Relaxed crystal structures

La7Ni3 (P63mc), relaxed in PBE:
{"group": "P6_3mc", "cell": {"a": 10.1, "c": 6.491}, "sites": [["La", "2b", "1/3", "2/3", 0], ["La", "6c", 0.126, 0.874, 0.2181], ["La", "6c", 0.4614, 0.5386, 0.5373], ["Ni", "6c", 0.1873, 0.8127, 0.771]]}

La5NiPb3 (P63/mcm), relaxed in PBE:
{"group": "P6_3/mcm", "cell": {"a": 9.669, "c": 7.186}, "sites": [["La", "4d", "1/3", "2/3", 0], ["La", "6g", 0.2384, 0, 0.25], ["Pb", "6g", 0.5987, 0, 0.25], ["Ni", "2b", 0, 0, 0]]}

LaNi (Cmcm), relaxed in PBE:
{"group": "Cmcm", "cell": {"a": 3.864, "b": 10.929, "c": 4.369}, "sites": [["La", "4c", 0, 0.1341, 0.25], ["Ni", "4c", 0, 0.426, 0.25]]}

La4Co3Ni (Pmm2), relaxed in PBE:
{"group": "Pmm2", "cell": {"a": 3.949, "b": 3.95, "c": 11.654}, "sites": [["La", "1a", 0, 0, 0.136], ["La", "1b", 0, 0.5, 0.8637], ["La", "1c", 0.5, 0, 0.6392], ["La", "1d", 0.5, 0.5, 0.3659], ["Ni", "1a", 0, 0, 0.4381], ["Co", "1b", 0, 0.5, 0.5691], ["Co", "1c", 0.5, 0, 0.9428], ["Co", "1d", 0.5, 0.5, 0.0601]]}

La3Y2NiPb3 (P63/mcm), relaxed in PBE:
{"group": "P6_3/mcm", "cell": {"a": 9.523, "c": 6.93}, "sites": [["Y", "4d", "1/3", "2/3", 0], ["La", "6g", 0.2432, 0, 0.25], ["Pb", "6g", 0.5982, 0, 0.25], ["Ni", "2b", 0, 0, 0]]}

La3Ni (Pnma), relaxed in PBE:
{"group": "Pnma", "cell": {"a": 7.173, "b": 10.263, "c": 6.605}, "sites": [["La", "4c", 0.0353, 0.25, 0.8502], ["La", "8d", 0.17, 0.0683, 0.3268], ["Ni", "4c", 0.8801, 0.25, 0.4265]]}

La9Ni (Cmcm), relaxed in PBE:
{"group": "Cmcm", "cell": {"a": 3.779, "b": 12.39, "c": 29.242}, "sites": [["La", "8f", 0, 0.1375, 0.0298], ["La", "8f", 0, 0.4094, 0.0781], ["La", "8f", 0, 0.6895, 0.1387], ["La", "8f", 0, 0.9635, 0.1865], ["La", "4c", 0, 0.2336, 0.25], ["Ni", "4c", 0, 0.5513, 0.25]]}

La6Y3Ni (Cmcm), relaxed in PBE:
{"group": "Cmcm", "cell": {"a": 3.7, "b": 12.272, "c": 28.95}, "sites": [["La", "8f", 0, 0.1373, 0.0292], ["La", "8f", 0, 0.4078, 0.0809], ["La", "8f", 0, 0.6859, 0.1396], ["Y", "8f", 0, 0.9559, 0.1914], ["Y", "4c", 0, 0.2305, 0.25], ["Ni", "4c", 0, 0.5538, 0.25]]}

La9Ni (P-6m2), relaxed in PBE:
{"group": "P-6m2", "cell": {"a": 3.775, "c": 28.292}, "sites": [["La", "2g", 0, 0, 0.0654], ["La", "2h", "1/3", "2/3", 0.1777], ["La", "2i", "2/3", "1/3", 0.2859], ["La", "2g", 0, 0, 0.3928], ["La", "1d", "1/3", "2/3", 0.5], ["Ni", "1e", "2/3", "1/3", 0]]}
